Relaxed structures: amorphous Fe64Co15B14Ge7

A learned potential made each cell by melting and quenching, and DFT then relaxed it at 0 K.

A cell of the glass, with its volume free (B14Co14Fe63Ge7), relaxed in r2SCAN:
98
Lattice="10.2648 0 0 0 10.2648 0 0 0 10.2648" pbc="T T T"
Co 3.706 3.507 0.046
Fe 5.495 7.484 0.049
B 3.571 8.786 0.048
Co 6.762 0.96 0.051
Fe 7.992 3.72 0.125
B 1.141 0.836 0.258
Fe 5.665 5.229 0.591
Fe 0.349 2.899 0.663
Fe 4.043 1.081 0.768
Ge 5.766 2.878 1.007
Co 1.83 4.994 1.011
Fe 3.393 7.064 1.33
B 8.108 0.157 1.375
Fe 7.845 6.447 1.402
Ge 0.93 7.243 1.487
Fe 2.089 9.599 1.484
Fe 9.292 8.656 1.581
Fe 6.841 8.756 1.708
Fe 4.563 9.156 1.778
Fe 10.224 0.525 1.967
Fe 2.115 1.951 2.002
Fe 8.095 2.197 1.991
Ge 9.374 4.486 2.013
Fe 3.901 4.399 2.339
Fe 6.068 0.752 2.41
Fe 5.349 6.686 2.624
Fe 6.783 4.4 2.679
Fe 1.421 4.127 3.187
Co 9.999 6.362 3.301
B 1.485 0.313 3.394
Fe 2.424 6.384 3.409
Fe 8.136 0.1 3.494
Fe 3.763 0.642 3.544
Fe 9.976 2.381 3.475
B 3.197 2.774 3.599
Ge 8.214 7.858 3.604
Co 3.25 8.491 3.571
Fe 5.224 2.862 3.765
Fe 0.636 8.551 3.794
B 5.071 5.073 3.98
Fe 5.821 8.743 3.954
Ge 7.549 2.622 4.457
Fe 9.215 4.518 4.542
Fe 6.989 5.916 4.491
Fe 1.708 2 4.711
Fe 10.064 0.344 4.902
Fe 5.903 0.572 5.018
Fe 3.211 4.366 4.973
B 0.722 3.76 5.164
Fe 4.623 6.826 5.199
B 4.217 9.249 5.183
Co 1.204 5.801 5.312
Fe 2.213 10.015 5.285
B 8.067 0.888 5.652
Fe 9.267 6.775 5.696
Fe 7.886 9.098 5.651
Fe 3.855 2.074 5.805
Fe 2.53 7.798 5.927
Fe 5.43 4.595 6.021
Fe 9.592 2.421 6.117
Fe 0.275 8.809 6.393
Co 6.125 2.44 6.573
Fe 7.857 4.382 6.553
Fe 5.627 8.51 6.609
Fe 7.038 6.62 6.745
Fe 1.772 3.174 6.85
Fe 10.242 4.744 7.026
Co 2.983 5.737 6.998
Fe 3.867 10.155 7.05
Fe 1.246 0.811 7.212
Fe 9.084 0.363 7.438
Ge 6.636 0.19 7.536
B 3.062 1.694 7.724
B 1.932 8.965 7.689
Fe 3.912 3.721 7.817
Co 0.715 6.979 7.767
Fe 8.54 8.211 7.767
B 8.981 6.115 7.878
Co 5.208 6.139 7.956
Fe 3.769 7.982 8.22
Fe 7.705 2.238 8.371
Co 9.971 2.845 8.488
B 8.499 4.449 8.51
B 6.384 7.914 8.465
Fe 6.205 4.1 8.634
Fe 4.894 1.725 8.681
Fe 1.682 4.562 8.834
Fe 0.287 9.52 9.049
Fe 2.673 10.238 9.21
Fe 7.44 6.238 9.266
Co 2.054 2.243 9.357
Fe 5.252 9.645 9.374
Ge 3.609 5.759 9.561
Co 1.93 7.669 9.66
Fe 9.952 5.148 9.814
Fe 9.558 7.436 9.805
Co 7.744 9.018 9.822
Fe 9.207 1.055 10.075

A cell of the glass, with its volume free (B14Co16Fe65Ge7), relaxed in r2SCAN:
102
Lattice="10.433 0 0 0 10.433 0 0 0 10.433" pbc="T T T"
Co 3.035 0.612 0.042
Fe 0.258 6.953 0.138
Fe 6.461 5.241 0.151
Fe 1.157 4.317 0.302
Co 0.537 0.216 0.359
Fe 2.144 8.661 0.421
Fe 9.03 4.859 0.496
Fe 9.709 2.353 0.585
Fe 3.935 4.545 1.034
Fe 4.159 7.091 1.017
Fe 6.35 7.901 0.991
Fe 8.732 9.141 1.047
Ge 7.735 1.134 1.265
Co 4.516 9.614 1.26
Fe 1.622 2.116 1.398
B 7.705 6.463 1.411
Co 6.349 3.179 1.538
Fe 1.959 6.372 1.633
Fe 4.091 2.148 1.732
B 5.642 0.866 1.922
B 0.091 3.494 2.128
B 0.218 5.22 2.18
Co 0.575 8.683 2.231
Fe 9.535 6.921 2.308
Fe 2.242 0.092 2.448
Fe 5.788 5.749 2.365
Fe 9.935 0.44 2.52
Fe 6.772 9.739 2.586
Fe 2.086 4.109 2.739
B 5.107 8.017 2.709
Fe 8.19 5.042 2.812
Fe 8.702 2.724 2.857
Fe 2.985 8.286 3.013
Fe 7.162 7.5 3.303
B 6.604 3.861 3.365
Fe 3.678 6.045 3.484
Fe 4.569 10.205 3.499
Co 6.011 1.827 3.63
Co 4.586 3.886 3.56
Fe 0.819 1.955 3.857
Fe 1.148 6.325 3.856
Fe 8.783 9.154 3.873
B 10.23 7.791 4.032
Ge 3.279 1.936 4.114
Fe 10.303 4.201 4.22
Fe 8.061 0.979 4.454
Fe 1.131 9.296 4.498
Fe 6.487 5.552 4.748
B 3.182 9.326 4.843
Fe 9.064 6.214 4.852
Fe 4.939 7.864 4.9
B 9.543 2.412 5.019
Fe 7.789 3.523 4.951
Co 6.534 9.803 5.149
Fe 2.268 4.078 5.153
Fe 10.06 0.425 5.521
Co 2.569 7.313 5.551
B 0.507 7.377 5.626
B 9.598 8.482 5.584
Fe 4.498 0.302 5.804
Fe 7.517 7.779 5.758
Ge 4.261 5.199 5.858
Fe 2.072 0.733 6.046
Ge 6.194 1.968 5.978
Co 0.912 5.57 6.375
Fe 0.694 2.788 6.535
Fe 3.718 2.734 6.72
Ge 9.229 4.503 6.673
Fe 0.683 9.084 6.901
Fe 3.223 9.063 6.933
Fe 8.517 1.95 6.997
Fe 6.736 4.085 7.013
Fe 6.087 6.324 6.965
Fe 8.488 9.62 7.097
Fe 5.702 8.845 7.293
Fe 9.509 7.203 7.381
Fe 3.854 6.87 7.633
B 2.186 1.885 7.846
Co 6.643 0.548 7.88
Fe 2.269 4.297 7.919
B 7.471 7.583 7.892
Fe 0.032 0.838 7.966
Fe 4.001 0.663 8.16
Co 5.549 2.544 8.301
Fe 1.607 7.451 8.334
Fe 7.842 5.467 8.568
Fe 4.833 4.797 8.692
Fe 0.088 5.355 8.725
Co 1.926 10.114 8.705
Co 9.476 3.262 8.785
Co 5.881 7.101 9.173
Ge 10.108 9.015 9.204
Fe 8.561 0.682 9.401
Co 1.063 2.314 9.408
Fe 4.073 8.73 9.364
Fe 3.356 2.825 9.614
Ge 6.738 9.37 9.604
Fe 7.395 2.947 9.678
Fe 2.795 6.003 9.771
Fe 8.347 7.256 9.959
Fe 5.501 1.101 10.303
B 5.283 3.318 10.261

A cell of the glass, with its volume free (B14Co14Fe63Ge7), relaxed in r2SCAN:
98
Lattice="10.2857 0 0 0 10.2857 0 0 0 10.2857" pbc="T T T"
Fe 2.913 5.478 0.003
Ge 0.955 3.88 0.124
Fe 8.842 9.796 0.083
Ge 5.131 3.972 0.315
Fe 5.148 6.63 0.449
Co 0.215 1.569 0.476
Fe 7.412 5.442 0.61
Co 5.884 9.095 0.623
Fe 1.3 9.714 0.796
Fe 4.34 0.579 1.078
Fe 2.857 3.165 1.226
B 9.176 4.733 1.32
Fe 1.335 7.292 1.313
Ge 8.375 1.433 1.414
B 3.407 6.957 1.485
Fe 9.014 7.01 1.529
B 6.848 7.206 1.581
Fe 7.279 3.433 1.749
B 10.072 8.698 1.816
Fe 3.315 8.914 1.974
Fe 0.749 5.234 2.179
Fe 7.884 9.14 2.234
Fe 2.202 1.141 2.281
Fe 4.927 2.732 2.4
Fe 3.61 5.079 2.398
Fe 10.047 0.329 2.631
Fe 6.38 0.869 2.569
Fe 9.859 3.095 2.648
Co 5.991 5.26 2.589
B 5.16 9.491 2.644
Co 5.066 7.454 2.83
Fe 8.45 5.252 3.119
Co 1.419 9.213 3.306
Co 2.398 6.916 3.352
B 3.05 2.685 3.453
Co 7.371 7.301 3.593
Fe 4.07 0.703 3.735
Fe 10.121 7.352 3.76
B 0.018 5.126 4.061
Fe 0.986 1.83 4.237
Fe 7.182 3.526 4.191
Fe 1.938 4.274 4.23
Fe 8.416 1.246 4.268
Co 6.289 9.491 4.34
Fe 4.555 3.999 4.35
Co 3.835 8.801 4.492
Ge 5.921 1.689 5.036
Fe 6.288 5.752 4.976
Fe 9.878 9.609 5.03
Fe 9.498 3.51 5.12
Ge 3.876 6.417 5.066
Fe 2.129 0.096 5.289
Fe 8.818 5.837 5.391
Fe 1.718 7.972 5.467
Fe 8.028 8.023 5.649
Fe 3.524 2.307 5.717
Co 0.865 5.782 5.897
B 10.018 7.627 5.992
B 7.622 4.378 6.076
Fe 5.582 8 6.118
Fe 4.682 0.015 6.31
Fe 7.446 -0.001 6.347
Ge 1.261 3.221 6.465
Fe 3.263 4.632 6.517
Fe 10.012 1.17 6.566
Fe 7.749 2.395 6.554
Fe 5.617 3.825 6.568
B 0.972 9.643 6.821
Fe 6.924 5.986 7.281
Fe 3.078 8.927 7.265
Fe 2.436 1.064 7.467
B 7.249 8.108 7.537
Fe 9.249 4.142 7.571
Fe 9.148 6.722 7.696
Fe 9.164 9.174 7.721
Fe 5.724 1.647 7.773
Fe 1.001 7.753 7.759
Fe 3.11 6.573 7.929
Co 1.225 5.077 8.185
Co 4.748 5.102 8.476
Fe 5.29 7.69 8.523
Fe 8.433 1.331 8.644
Fe 0.472 2.389 8.581
Fe 3.066 3.4 8.597
Co 6.824 3.66 8.734
Fe 6.708 9.772 8.688
Co 0.741 10.204 8.777
B 8.077 5.323 8.961
Fe 4.322 10.261 8.956
B 6.391 5.852 9.218
B 1.526 6.734 9.459
Fe 7.623 7.585 9.641
Fe 10.24 8.064 9.85
Ge 2.501 1.306 9.924
Fe 9.88 5.76 9.877
Fe 3.112 8.237 9.878
Fe 8.807 3.387 10.038
Fe 6.36 1.46 10.257

A cell of the glass, with its volume free (B14Co16Fe65Ge7), relaxed in r2SCAN:
102
Lattice="10.4245 0 0 0 10.4245 0 0 0 10.4245" pbc="T T T"
Fe 3.903 0.211 0.123
B 9.62 9.204 0.138
Ge 6.468 6.266 0.4
Ge 2.992 8.372 0.376
Fe 0.189 0.59 0.478
Fe 4.946 2.378 0.558
Fe 6.026 8.736 0.772
Fe 8.065 10.37 0.846
Fe 8.591 7.585 0.912
Fe 2.075 1.928 0.976
Co 0.662 7.94 0.982
Fe 2.446 6.14 1.051
Fe 10.226 3.171 1.195
Fe 8.393 4.936 1.43
Fe 3.468 3.811 1.685
Co 7.464 2.513 1.786
B 9.296 1.429 1.868
Fe 5.741 4.563 1.906
Fe 4.57 6.814 1.894
Fe 5.967 0.57 1.976
Fe 1.947 9.995 1.978
Fe 0.367 5.372 2.176
Co 4.084 9.274 2.316
Fe 9.862 9.646 2.291
B 5.487 2.65 2.539
Fe 3.771 1.373 2.831
Fe 7.535 8.989 2.816
B 5.715 8.301 2.935
Fe 0.712 1.242 3.131
Fe 7.022 6.573 3.062
Fe 9.722 7.306 3.071
Fe 1.962 7.84 3.17
Ge 1.614 3.457 3.252
B 8.936 5.339 3.419
Co 2.89 5.495 3.35
Fe 8.29 0.823 3.534
Fe 9.39 3.189 3.553
B 5.062 5.564 3.64
Fe 7.106 4.113 3.877
Fe 4.372 3.601 4.02
Co 5.425 10.03 4.108
Fe 6.125 1.81 4.299
Fe 4.335 7.609 4.313
B 2.46 1.834 4.419
Fe 0.703 9.617 4.42
Fe 0.441 5.349 4.533
Fe 3.023 10.105 4.477
Co 8.923 8.932 4.574
B 2.222 6.606 4.829
Co 8.617 6.521 5.1
Co 6.633 8.115 5.182
Co 6.183 5.762 5.399
Fe 0.415 7.528 5.48
Co 7.296 10.349 5.548
Fe 3.932 5.621 5.571
Fe 4.106 1.53 5.682
Fe 8.065 2.353 5.694
Fe 2.534 3.68 5.668
Ge 9.695 0.556 5.789
Fe 2.738 8.214 6.024
Ge 10.326 3.642 6.141
Fe 5.588 3.559 6.234
Fe 1.731 1.532 6.374
Fe 5.018 9.701 6.427
B 6.155 1.47 6.529
Fe 8.093 4.659 6.549
B 2.998 10.235 6.607
Co 1.891 5.922 6.722
Fe 9.116 8.628 6.915
Fe 7.534 6.916 7.149
Fe 4.923 7.348 7.095
Fe 0.985 9.734 7.119
B 6.812 8.826 7.236
B 3.493 2.834 7.295
Fe 10.097 6.012 7.468
B 1.175 7.715 7.47
Co 9.827 1.932 7.738
Fe 7.44 0.374 7.837
Fe 3.758 4.85 7.836
Fe 1.532 3.674 7.917
Fe 7.532 2.835 7.997
Fe 4.146 0.861 8.12
Co 6.061 5.28 8.232
Fe 2.969 8.957 8.35
Co 5.307 2.872 8.512
B 6.338 7.351 8.777
Co 9.68 10.338 8.823
Fe 5.439 9.269 8.869
Ge 1.583 0.916 8.955
Fe 9.672 3.971 8.993
Fe 2.106 6.538 9.035
Fe 10.23 7.931 9.048
Fe 8.221 5.914 9.192
Fe 7.877 8.708 9.229
Fe 3.169 2.701 9.385
Co 4.458 7.029 9.501
Fe 6.414 0.962 9.865
Fe 8.718 1.975 10.098
Fe 6.907 3.791 10.15
Fe 4.427 4.786 10.178
Ge 1.618 4.186 10.308
Fe 10.378 5.888 10.317
